Relaxed structures from a DFT study of these cases:
- dichlorobis(cyclopentadienyl)hafnium adsorbed on a full inhibitor layer of bis(dimethylamino)dimethylsilane (bound by SiMe2(NMe2)2 + H* → SiC4H12N* + C2H7N; 2.1 per nm²) on amorphous SiO2 with 4.1 OH per nm²
- the reaction O-H* + HfCp2Cl2 → O-Hf(C5H5)2Cl* + HCl (HfCp2Cl2 = dichlorobis(cyclopentadienyl)hafnium) at a full inhibitor layer of bis(dimethylamino)dimethylsilane (bound by SiMe2(NMe2)2 + H* → SiC4H12N* + C2H7N; 2.1 per nm²) on amorphous SiO2 with 4.1 OH per nm²
- the reaction O-H* + HfCp2Cl2 → O-Hf(C5H5)Cl2* + CpH (HfCp2Cl2 = dichlorobis(cyclopentadienyl)hafnium) at a full inhibitor layer of bis(dimethylamino)dimethylsilane (bound by SiMe2(NMe2)2 + H* → SiC4H12N* + C2H7N; 2.1 per nm²) on amorphous SiO2 with 4.1 OH per nm²
- the reaction O-[C4H12NSi]* + HfCp2Cl2 → O-Hf(C5H5)2Cl* + [C4H12NSi]Cl (HfCp2Cl2 = dichlorobis(cyclopentadienyl)hafnium) at a full inhibitor layer of bis(dimethylamino)dimethylsilane (bound by SiMe2(NMe2)2 + H* → SiC4H12N* + C2H7N; 2.1 per nm²) on amorphous SiO2 with 4.1 OH per nm²
- dichlorobis(cyclopentadienyl)hafnium adsorbed on a full inhibitor layer of bis(dimethylamino)dimethylsilane (bound by SiMe2(NMe2)2 + H* → SiC4H12N* + C2H7N; 2.1 per nm²), less one molecule per cell, on amorphous SiO2 with 4.1 OH per nm²
- the reaction O-H* + HfCp2Cl2 → O-Hf(C5H5)2Cl* + HCl (HfCp2Cl2 = dichlorobis(cyclopentadienyl)hafnium) at a full inhibitor layer of bis(dimethylamino)dimethylsilane (bound by SiMe2(NMe2)2 + H* → SiC4H12N* + C2H7N; 2.1 per nm²), less one molecule per cell, on amorphous SiO2 with 4.1 OH per nm²
- the reaction O-H* + HfCp2Cl2 → O-Hf(C5H5)Cl2* + CpH (HfCp2Cl2 = dichlorobis(cyclopentadienyl)hafnium) at a full inhibitor layer of bis(dimethylamino)dimethylsilane (bound by SiMe2(NMe2)2 + H* → SiC4H12N* + C2H7N; 2.1 per nm²), less one molecule per cell, on amorphous SiO2 with 4.1 OH per nm²
- the reaction O-[C4H12NSi]* + HfCp2Cl2 → O-Hf(C5H5)2Cl* + [C4H12NSi]Cl (HfCp2Cl2 = dichlorobis(cyclopentadienyl)hafnium) at a full inhibitor layer of bis(dimethylamino)dimethylsilane (bound by SiMe2(NMe2)2 + H* → SiC4H12N* + C2H7N; 2.1 per nm²), less one molecule per cell, on amorphous SiO2 with 4.1 OH per nm²

They can include metastable forms and reference structures, such as a clean host or a free molecule. Learned potentials proposed many of the starting structures, and made any amorphous part.

A slab (C18Cl2H44HfN2O60Si31), relaxed in r2SCAN+rVV10 with the first 34 atoms held:
158
Lattice="12.0481 0 0 -0.1842 12.0409 0 0 0 30" pbc="T T F"
H 6.495 8.504 6
H 1.397 2.37 6.221
H 5.891 4.253 6.189
H 11.44 11.547 6.236
O 0.269 11.591 6.618
O 0.771 2.226 6.933
O 8.161 3.645 7.092
H 10.633 4.226 7.212
Si 6.606 3.958 7.436
Si 6.571 8.685 7.449
Si 0.771 0.764 7.654
O 7.192 10.182 7.744
H 2.94 4.14 7.884
Si 9.444 3.98 8.027
O 5.941 2.668 8.148
O 7.549 7.546 8.092
O 5.076 8.57 8.086
O 2.237 0.405 8.21
O 6.488 5.182 8.481
O 9.145 0.083 8.704
O 11.695 0.874 8.784
O 9.067 5.368 8.81
O 3.884 10.753 8.875
O 9.703 2.679 8.951
Si 7.654 6.183 8.968
Si 7.948 10.878 9.001
Si 3.326 0.06 9.346
Si 10.2 1.178 9.301
Si 4.285 9.267 9.312
O 8.806 9.659 9.647
O 2.968 8.441 9.835
O 6.863 11.426 10.101
O 5.329 9.28 10.562
O 2.308 11.819 10.685
Si 3.023 4.296 9.332
O 3.018 5.891 9.476
O 4.473 1.163 9.661
Si 5.366 2.512 9.661
O 4.393 3.746 9.992
O 1.817 3.583 10.147
O 7.314 6.457 10.521
Si 2.85 7.025 10.582
O 6.564 2.617 10.763
O 10.349 1.079 10.898
Si 9.189 9.484 11.223
O 1.405 6.795 11.288
O 11.746 3.264 11.537
O 10.656 10.039 11.53
O 4.129 7.041 11.594
Si 1.317 3.31 11.666
O 9.016 7.968 11.728
Si 7.093 11.492 11.708
O 9.068 3.163 11.824
Si 10.492 2.327 11.916
Si 4.973 8.404 11.923
O 7.98 0.855 12.028
Si 7.607 2.417 11.983
Si 7.67 7.09 11.959
Si 2.003 0.281 12.142
O 8.139 10.341 12.11
O 1.967 1.918 12.219
O 0.317 11.813 12.371
O 6.415 7.973 12.51
O 1.72 4.577 12.628
O 5.851 11.374 12.737
Si 1.182 6.12 12.753
Si 11.399 10.621 12.846
O 4.006 9.269 12.88
O 7.978 5.966 13.053
O 2.748 11.611 13.265
O 10.76 1.82 13.403
O 11.729 6.099 13.373
O 0.217 9.362 13.381
O 7.052 2.778 13.455
H 9.327 3.87 13.552
O 1.943 7.19 13.729
O 10.34 11.27 13.91
Si 3.37 10.283 13.972
Si 1.139 8.474 14.378
H 7.969 10.375 14.421
Si 5.943 11.342 14.393
Si 10.303 0.747 14.535
O 9.309 4.212 14.457
Si 8.595 5.667 14.52
O 8.74 1.09 14.818
Si 7.354 1.944 14.848
Si 11.315 6.452 14.935
O 9.728 6.769 14.925
O 2.282 9.496 14.893
O 7.132 10.369 14.898
O 6.211 0.8 14.969
H 4.767 6.622 15.005
O 4.552 10.752 14.956
H 1.394 2.793 15.125
H 5.679 8.132 15.102
H 2.468 4.169 15.402
O 0.103 7.781 15.419
O 7.458 5.61 15.646
C 5.224 7.336 15.695
O 11.21 0.861 15.839
C 1.829 3.433 15.897
O 11.653 5.233 15.907
H 7.27 3.857 16.014
O 7.159 2.895 16.125
H 11.267 1.739 16.337
H 4.446 7.79 16.31
H 2.47 2.809 16.524
Si 6.555 6.553 16.719
H 8.071 8.476 16.737
H 4.483 0.972 16.912
Si 0.49 4.253 16.879
H 4.029 5.33 16.949
H 9.656 4.039 17.064
H 2.755 10.856 17.244
H 4.812 3.773 17.271
N 11.445 3 17.448
C 7.758 7.738 17.479
H 7.132 10.896 17.498
C 4.653 4.79 17.661
C 3.909 0.734 17.796
C 10.09 3.405 17.835
H 8.658 7.239 17.844
H 6.677 1.441 17.851
H 9.456 2.519 17.938
N 5.897 5.493 17.884
H 1.743 6.102 17.949
C 2.894 11.646 17.964
H 0.993 1.818 18.172
C 1.109 5.282 18.295
H 7.283 8.266 18.305
C 7.054 11.411 18.445
C -0.006 2.135 18.476
C 6.89 0.725 18.63
H 11.434 1.234 18.597
H 4.09 4.712 18.599
H 7.011 3.858 18.655
H 10.078 3.944 18.793
H 0.27 5.725 18.838
Cl 4.647 9.176 18.774
C 6.708 4.882 18.918
C 3.845 1.501 18.996
H 1.691 4.69 19.004
H 7.613 5.466 19.094
H 4.368 2.425 19.186
C 2.341 11.693 19.262
H 0.065 2.637 19.45
Hf 4.825 11.432 19.581
C 7.273 10.84 19.727
H 1.707 10.942 19.71
C 2.985 0.833 19.892
H 6.153 4.84 19.864
H 7.525 9.811 19.929
C 6.864 0.984 20.025
H 6.624 1.927 20.493
C 7.058 11.837 20.695
H 2.759 1.138 20.902
H 7.11 11.704 21.762
Cl 4.313 10.974 21.878

A slab (C8H34N2O60Si31), relaxed in r2SCAN+rVV10 with the first 34 atoms held:
135
Lattice="12.0481 0 0 -0.1842 12.0409 0 0 0 27.5" pbc="T T F"
H 6.495 8.504 6
H 1.397 2.37 6.221
H 5.891 4.253 6.189
H 11.44 11.547 6.235
O 0.269 11.591 6.618
O 0.771 2.226 6.933
O 8.161 3.645 7.092
H 10.633 4.226 7.212
Si 6.606 3.958 7.436
Si 6.571 8.685 7.449
Si 0.771 0.764 7.654
O 7.192 10.182 7.743
H 2.94 4.14 7.884
Si 9.444 3.98 8.027
O 5.941 2.668 8.148
O 7.549 7.546 8.092
O 5.076 8.57 8.086
O 2.237 0.405 8.21
O 6.488 5.182 8.481
O 9.145 0.083 8.704
O 11.695 0.874 8.784
O 9.067 5.368 8.81
O 3.884 10.753 8.875
O 9.703 2.679 8.951
Si 7.654 6.183 8.968
Si 7.948 10.878 9
Si 3.326 0.06 9.347
Si 10.2 1.178 9.301
Si 4.285 9.267 9.312
O 8.806 9.659 9.647
O 2.968 8.441 9.835
O 6.863 11.426 10.101
O 5.329 9.28 10.562
O 2.308 11.819 10.685
Si 3.022 4.295 9.33
O 3.016 5.89 9.471
O 4.473 1.163 9.66
Si 5.367 2.512 9.663
O 4.392 3.746 9.991
O 1.814 3.583 10.144
O 7.315 6.456 10.523
Si 2.85 7.024 10.577
O 6.557 2.618 10.776
O 10.341 1.078 10.899
Si 9.188 9.484 11.222
O 1.402 6.797 11.278
O 11.738 3.261 11.529
O 10.657 10.035 11.523
O 4.13 7.036 11.587
Si 1.308 3.308 11.66
O 9.01 7.969 11.732
Si 7.089 11.489 11.708
O 9.06 3.161 11.834
Si 10.484 2.326 11.917
Si 4.968 8.403 11.92
O 7.971 0.852 12.036
Si 7.599 2.415 11.998
Si 7.665 7.091 11.962
Si 2.003 0.281 12.141
O 8.142 10.344 12.109
O 1.962 1.919 12.218
O 0.317 11.811 12.363
O 6.406 7.97 12.515
O 1.7 4.579 12.624
Si 1.167 6.123 12.74
O 5.844 11.357 12.729
Si 11.403 10.617 12.836
O 3.989 9.262 12.869
O 7.973 5.973 13.064
O 11.708 6.121 13.346
O 2.745 11.611 13.267
O 10.764 1.819 13.403
O 0.221 9.357 13.365
O 7.06 2.774 13.477
H 9.301 3.865 13.579
O 1.934 7.179 13.726
O 10.349 11.264 13.906
Si 3.367 10.28 13.969
Si 1.137 8.471 14.368
H 7.965 10.346 14.382
Si 5.947 11.321 14.388
Si 10.313 0.739 14.531
O 9.297 4.222 14.477
Si 8.581 5.677 14.535
O 8.754 1.077 14.823
Si 7.361 1.921 14.865
Si 11.312 6.458 14.916
O 9.725 6.766 14.947
O 2.279 9.488 14.887
O 7.136 10.34 14.873
O 4.558 10.725 14.948
O 6.221 0.778 14.954
H 1.496 2.838 15.058
H 5.424 7.948 15.144
H 4.574 6.405 15.203
H 2.539 4.235 15.331
O 0.097 7.784 15.41
O 7.439 5.636 15.659
O 11.236 0.851 15.827
C 1.92 3.485 15.83
C 5.061 7.167 15.817
O 11.69 5.225 15.858
H 7.292 3.818 16.043
O 7.194 2.859 16.155
H 11.334 1.732 16.301
H 2.585 2.876 16.446
H 4.311 7.621 16.468
H 7.847 8.551 16.645
Si 0.572 4.282 16.819
Si 6.511 6.503 16.762
H 9.753 4.012 17.029
H 4.121 5.034 17.17
N 11.563 3.016 17.42
C 7.604 7.839 17.437
H 5.048 3.581 17.587
C 10.202 3.397 17.806
H 1.82 6.165 17.816
H 8.545 7.453 17.832
H 9.585 2.501 17.917
C 4.817 4.61 17.893
N 6.011 5.427 17.989
H 1.137 1.882 18.155
C 1.206 5.347 18.203
H 7.098 8.39 18.233
C 0.127 2.169 18.45
H 11.593 1.251 18.564
H 7.267 3.893 18.74
H 10.179 3.945 18.759
H 0.375 5.795 18.753
H 4.307 4.57 18.864
H 1.816 4.784 18.912
C 6.946 4.917 18.976
H 7.834 5.549 19.028
H 0.174 2.671 19.425
H 6.487 4.903 19.971

A slab (C18Cl2H44HfN2O60Si31), relaxed in r2SCAN+rVV10 with the first 34 atoms held:
158
Lattice="12.0481 0 0 -0.1842 12.0409 0 0 0 30" pbc="T T F"
H 6.495 8.504 6
H 1.397 2.37 6.221
H 5.891 4.253 6.189
H 11.44 11.547 6.235
O 0.269 11.591 6.618
O 0.771 2.226 6.933
O 8.161 3.645 7.092
H 10.633 4.226 7.212
Si 6.606 3.958 7.436
Si 6.571 8.685 7.449
Si 0.771 0.764 7.654
O 7.192 10.182 7.744
H 2.94 4.14 7.884
Si 9.444 3.98 8.027
O 5.941 2.668 8.148
O 7.549 7.546 8.092
O 5.076 8.57 8.086
O 2.237 0.405 8.21
O 6.488 5.182 8.481
O 9.145 0.083 8.704
O 11.695 0.874 8.784
O 9.067 5.368 8.81
O 3.884 10.753 8.875
O 9.703 2.679 8.951
Si 7.654 6.183 8.968
Si 7.948 10.878 9.001
Si 3.326 0.06 9.346
Si 10.2 1.178 9.301
Si 4.285 9.267 9.312
O 8.806 9.659 9.647
O 2.968 8.441 9.835
O 6.863 11.426 10.101
O 5.329 9.28 10.562
O 2.308 11.819 10.685
Si 3.01 4.299 9.336
O 3.021 5.895 9.471
O 4.48 1.162 9.666
Si 5.37 2.518 9.667
O 4.377 3.74 9.993
O 1.794 3.619 10.17
O 7.323 6.465 10.522
Si 2.847 7.025 10.582
O 6.573 2.67 10.766
O 10.349 1.072 10.904
Si 9.189 9.492 11.22
O 1.407 6.789 11.292
O 10.667 10.047 11.467
O 11.76 3.21 11.615
O 4.128 7.042 11.594
Si 1.326 3.316 11.696
O 9.012 7.982 11.749
Si 7.087 11.502 11.701
O 9.102 3.135 11.9
Si 4.973 8.404 11.919
O 7.962 0.872 11.971
Si 10.51 2.264 11.99
Si 7.611 2.433 11.992
Si 7.671 7.091 11.965
Si 2.016 0.311 12.132
O 8.15 10.363 12.109
O 2.033 1.942 12.221
O 0.308 11.889 12.314
O 6.409 7.97 12.515
O 1.699 4.586 12.666
Si 11.453 10.634 12.75
O 5.834 11.388 12.716
Si 1.157 6.125 12.76
O 4.007 9.27 12.877
O 7.955 5.955 13.056
O 0.39 9.417 13.162
O 11.69 6.144 13.349
O 2.74 11.621 13.259
O 10.793 1.727 13.48
O 7.042 2.772 13.468
H 9.374 3.886 13.588
O 1.927 7.186 13.742
H 5.081 5.387 13.835
O 10.412 11.177 13.882
Si 3.366 10.295 13.953
Si 1.149 8.529 14.283
H 7.921 10.307 14.286
Si 5.944 11.337 14.372
Si 10.24 0.618 14.546
O 9.377 4.264 14.479
Si 8.577 5.675 14.53
O 8.652 0.925 14.602
Si 7.354 1.871 14.824
H 4.878 3.958 14.839
C 4.785 5.046 14.831
O 7.112 10.323 14.807
Si 11.268 6.586 14.888
O 9.669 6.825 14.915
O 2.283 9.513 14.881
O 4.545 10.752 14.949
O 6.152 0.795 14.954
H 3.732 5.3 14.959
H 5.82 8.096 15.075
O -0.025 7.995 15.251
O 7.452 5.58 15.664
H 2.285 3.772 15.906
O 10.822 0.683 16.021
H 7.578 3.727 16.044
O 11.747 5.51 15.966
O 7.361 2.787 16.137
Si 5.852 5.878 16.102
C 5.663 7.718 16.087
H 2.615 6.756 16.202
H 4.664 8.02 16.409
H 10.16 9.414 16.38
H 3.805 11.843 16.399
H 0.875 2.914 16.512
H 0.493 10.678 16.489
H 6.39 8.236 16.715
C 1.623 3.667 16.77
Cl 3.136 0.538 17.036
H 4.575 3.495 17.078
H 10.61 3.17 17.209
Si 0.824 5.297 17.159
C 2.109 6.647 17.164
C 10.645 9.791 17.266
C -0.151 10.443 17.322
H 1.673 7.611 17.437
H 2.235 3.283 17.586
N 5.609 5.23 17.662
Cl 7.849 11.651 17.662
Hf 10.37 0.131 17.907
H 10.167 5.978 17.859
H 2.886 6.407 17.898
C 5.032 3.936 17.961
C 10.511 2.617 18.13
H 5.786 3.227 18.328
H 8.315 2.473 18.357
N -0.052 5.301 18.631
H 6.707 6.785 18.558
C 10.126 9.735 18.581
H 0.576 2.138 18.672
C 9.3 2.257 18.741
H 4.258 4.032 18.736
C 0.087 10.83 18.658
C 6.279 5.813 18.808
C 10.669 5.843 18.818
C 11.57 2.045 18.881
H 9.173 9.319 18.863
H 0.96 11.354 19.015
H 7.094 5.168 19.17
H 10.692 6.817 19.33
H 10.057 5.159 19.421
C 11.035 10.379 19.442
H 5.578 5.959 19.64
H 1.64 4.654 19.693
C 9.599 1.476 19.891
C 0.64 5.058 19.876
C 10.999 1.37 19.99
H 0.098 4.328 20.491
H 0.758 5.977 20.469
H 10.919 10.501 20.507
H 8.874 1.03 20.555
H 11.548 0.85 20.758

A slab (C18ClH43HfN2O60Si31), relaxed in r2SCAN+rVV10 with the first 34 atoms held:
156
Lattice="12.0481 0 0 -0.1842 12.0409 0 0 0 30" pbc="T T F"
H 6.495 8.504 6
H 1.397 2.37 6.221
H 5.891 4.253 6.189
H 11.44 11.547 6.235
O 0.269 11.591 6.618
O 0.771 2.226 6.933
O 8.161 3.645 7.092
H 10.633 4.226 7.212
Si 6.606 3.958 7.436
Si 6.571 8.685 7.449
Si 0.771 0.764 7.654
O 7.192 10.182 7.744
H 2.94 4.14 7.884
Si 9.444 3.98 8.027
O 5.941 2.668 8.148
O 7.549 7.546 8.092
O 5.076 8.57 8.086
O 2.237 0.405 8.21
O 6.488 5.182 8.481
O 9.145 0.083 8.704
O 11.695 0.874 8.784
O 9.067 5.368 8.81
O 3.884 10.753 8.875
O 9.703 2.679 8.951
Si 7.654 6.183 8.968
Si 7.948 10.878 9.001
Si 3.326 0.06 9.346
Si 10.2 1.178 9.301
Si 4.285 9.267 9.312
O 8.806 9.659 9.647
O 2.968 8.441 9.835
O 6.863 11.426 10.101
O 5.329 9.28 10.562
O 2.308 11.819 10.685
Si 3.023 4.3 9.334
O 3.036 5.896 9.47
O 4.476 1.161 9.664
Si 5.371 2.511 9.664
O 4.388 3.738 9.996
O 1.807 3.621 10.167
O 7.31 6.462 10.52
Si 2.853 7.025 10.58
O 6.575 2.634 10.762
O 10.341 1.072 10.903
Si 9.191 9.478 11.216
O 1.406 6.784 11.279
O 10.67 10.032 11.463
O 11.752 3.227 11.575
O 4.125 7.044 11.599
Si 1.319 3.318 11.684
O 9.018 7.961 11.73
Si 7.097 11.475 11.715
O 9.089 3.14 11.873
Si 4.97 8.411 11.922
O 7.963 0.851 12.03
Si 10.503 2.286 11.961
Si 7.613 2.415 11.986
Si 7.666 7.095 11.959
Si 2.003 0.307 12.127
O 8.153 10.338 12.09
O 2.012 1.941 12.22
O 0.297 11.884 12.302
O 6.404 7.968 12.518
O 1.681 4.584 12.666
Si 1.147 6.128 12.745
O 5.852 11.346 12.745
Si 11.428 10.642 12.75
O 3.992 9.273 12.873
O 7.946 5.953 13.05
O 0.348 9.422 13.201
O 11.676 6.159 13.327
O 2.714 11.624 13.267
O 10.783 1.777 13.458
O 7.052 2.785 13.457
H 9.356 3.873 13.622
O 1.915 7.184 13.734
H 4.96 5.52 13.809
O 10.388 11.228 13.856
Si 3.365 10.302 13.958
Si 1.141 8.526 14.285
Si 5.944 11.347 14.402
Si 10.28 0.661 14.534
O 9.315 4.249 14.512
Si 8.552 5.685 14.528
H 4.943 4.019 14.726
O 8.721 1.041 14.776
Si 7.356 1.924 14.83
C 4.749 5.091 14.793
O 7.171 10.401 14.809
Si 11.257 6.575 14.872
O 9.663 6.812 14.913
O 2.28 9.504 14.878
O 4.534 10.773 14.942
O 6.192 0.812 14.969
H 3.685 5.236 14.985
H 5.93 8.182 15.127
O -0.008 7.96 15.281
H 7.708 10.515 15.604
O 7.418 5.627 15.659
O 11.048 0.712 15.934
H 2.077 3.508 15.888
O 11.727 5.447 15.905
O 7.223 2.859 16.126
H 7.472 3.793 16.061
Si 5.812 5.921 16.069
C 5.625 7.759 16.086
H 2.535 6.614 16.233
H 4.591 8.055 16.278
H 1.461 11.984 16.386
H 0.645 2.76 16.599
H 0.215 9.621 16.732
C 1.448 3.478 16.783
H 6.254 8.234 16.843
H 4.384 3.624 17.008
H 9.703 2.883 17.14
Si 0.736 5.157 17.131
C 2.072 6.454 17.208
Cl 9.222 10.24 17.306
C 1.075 11.594 17.315
H 1.672 7.413 17.549
C 0.427 10.357 17.488
H 2.069 3.111 17.602
N 5.565 5.244 17.62
H 7.868 1.002 17.657
H 9.99 5.61 17.701
Hf 10.901 0.065 17.808
C 4.896 3.993 17.895
H 2.876 6.162 17.89
C 9.677 2.241 18.008
H 5.603 3.217 18.217
C 8.721 1.242 18.27
H 6.844 6.657 18.512
C 1.229 0.24 18.552
N 11.847 5.178 18.579
H 1.643 1.217 18.747
H 4.148 4.121 18.693
C 10.488 5.67 18.669
C 6.333 5.723 18.753
C 0.028 10.256 18.848
C 10.655 2.194 19.032
H 10.444 6.718 19.007
H 11.507 2.853 19.099
H 7.096 4.991 19.058
H 11.541 9.427 19.285
H 9.91 5.067 19.381
C 9.081 0.596 19.481
C 0.425 11.432 19.506
H 5.684 5.908 19.619
H 1.502 4.8 19.751
C 0.493 5.213 19.848
H 8.365 11.816 19.938
C 10.257 1.197 19.963
H 0.59 6.234 20.247
H -0.039 4.616 20.602
H 0.288 11.652 20.552
H 10.767 0.946 20.878

A slab (C18Cl2H44HfN2O60Si31), relaxed in r2SCAN+rVV10 with the first 34 atoms held:
158
Lattice="12.0481 0 0 -0.1842 12.0409 0 0 0 30" pbc="T T F"
H 6.495 8.504 6
H 1.397 2.37 6.221
H 5.891 4.253 6.189
H 11.44 11.547 6.235
O 0.269 11.591 6.618
O 0.771 2.226 6.933
O 8.161 3.645 7.092
H 10.633 4.226 7.212
Si 6.606 3.958 7.436
Si 6.571 8.685 7.449
Si 0.771 0.764 7.654
O 7.192 10.182 7.744
H 2.94 4.14 7.884
Si 9.444 3.98 8.027
O 5.941 2.668 8.148
O 7.549 7.546 8.092
O 5.076 8.57 8.086
O 2.237 0.405 8.21
O 6.488 5.182 8.481
O 9.145 0.083 8.704
O 11.695 0.874 8.784
O 9.067 5.368 8.81
O 3.884 10.753 8.875
O 9.703 2.679 8.951
Si 7.654 6.183 8.968
Si 7.948 10.878 9.001
Si 3.326 0.06 9.346
Si 10.2 1.178 9.301
Si 4.285 9.267 9.312
O 8.806 9.659 9.647
O 2.968 8.441 9.835
O 6.863 11.426 10.101
O 5.329 9.28 10.562
O 2.308 11.819 10.685
Si 3.012 4.297 9.333
O 3.036 5.894 9.46
O 4.474 1.16 9.659
Si 5.364 2.513 9.665
O 4.375 3.737 9.992
O 1.794 3.624 10.168
O 7.309 6.462 10.518
Si 2.862 7.022 10.57
O 6.537 2.627 10.79
O 10.342 1.083 10.904
Si 9.177 9.471 11.218
O 1.416 6.801 11.266
O 10.662 10.008 11.46
O 11.725 3.248 11.572
O 4.135 7.037 11.589
Si 1.289 3.321 11.681
Si 7.086 11.501 11.704
O 9.051 3.155 11.779
O 8.998 7.965 11.758
Si 10.454 2.329 11.948
Si 4.975 8.403 11.922
O 7.954 0.864 12.041
Si 7.607 2.439 11.996
Si 7.665 7.058 11.969
Si 1.997 0.303 12.128
O 8.14 10.347 12.109
O 1.979 1.938 12.218
O 0.295 11.859 12.305
O 6.407 7.947 12.525
O 1.642 4.592 12.661
Si 1.127 6.142 12.719
Si 11.429 10.618 12.74
O 5.829 11.361 12.711
O 3.999 9.262 12.877
O 7.962 5.893 13.029
O 11.633 6.244 13.229
O 0.32 9.399 13.235
O 2.709 11.608 13.26
O 10.754 1.777 13.434
O 7.077 2.792 13.488
H 4.928 5.472 13.66
O 1.893 7.165 13.744
O 10.356 11.197 13.826
Si 3.355 10.289 13.96
H 7.811 10.194 14.175
Si 1.132 8.505 14.313
Si 5.922 11.347 14.368
Si 10.259 0.645 14.481
H 4.914 3.95 14.541
O 9.332 4.176 14.523
Si 8.551 5.605 14.512
C 4.713 5.019 14.632
O 8.707 0.97 14.758
Si 7.377 1.901 14.841
H 3.644 5.149 14.817
Si 11.242 6.568 14.799
O 7.14 10.393 14.839
O 6.186 0.805 14.941
O 9.641 6.77 14.891
O 2.284 9.477 14.88
O 4.532 10.765 14.937
H 10.196 4.153 14.957
H 5.792 8.114 15.044
O -0.025 7.922 15.302
O 7.36 5.549 15.585
O 11.732 5.308 15.67
O 11.048 0.686 15.884
H 9.829 9.617 15.886
H 1.872 3.343 16.049
Si 5.737 5.828 15.95
C 5.533 7.666 16.005
H 7.478 3.723 16.141
O 7.31 2.771 16.187
H 4.497 7.931 16.235
H 0.335 2.651 16.547
H 2.48 6.272 16.456
H 6.174 8.145 16.748
H 4.343 3.457 16.772
C 1.134 3.326 16.857
C 9.851 9.889 16.93
Si 0.476 5.038 17.126
H 8.117 11.273 17.125
H 9.954 4.015 17.351
C 1.865 6.253 17.36
H 4.659 10.209 17.411
H 5.816 0.671 17.473
N 5.408 5.13 17.473
Cl 1.41 11.358 17.536
H 1.522 7.271 17.551
C 8.951 10.766 17.587
Hf 11.169 11.877 17.612
H 1.607 2.907 17.747
C 4.757 3.856 17.697
H 11.617 8.768 17.682
C 10.793 9.433 17.883
H 5.459 3.113 18.092
H 9.254 5.481 18.062
C 10.011 4.696 18.203
H 2.528 5.958 18.178
C 5.079 10.761 18.238
C 5.281 0.211 18.314
H 4.265 0.627 18.26
N 11.341 5.261 18.336
H 3.935 3.963 18.418
H 6.491 6.62 18.49
C 5.985 5.673 18.687
C 9.336 10.848 18.945
H 9.737 4.114 19.091
H 6.719 4.983 19.126
C 10.478 10.031 19.128
Cl 11.214 1.56 19.204
H 5.209 5.855 19.444
C 5.642 10.258 19.355
C 5.936 0.489 19.628
C 11.522 5.992 19.572
H 0.465 6.444 19.615
H 5.766 9.209 19.591
H 10.779 6.796 19.665
H 8.854 11.453 19.695
H 6.12 1.48 20.018
H 11.033 9.911 20.047
C 6.058 11.358 20.22
H 11.412 5.335 20.445
H 6.531 11.235 21.186
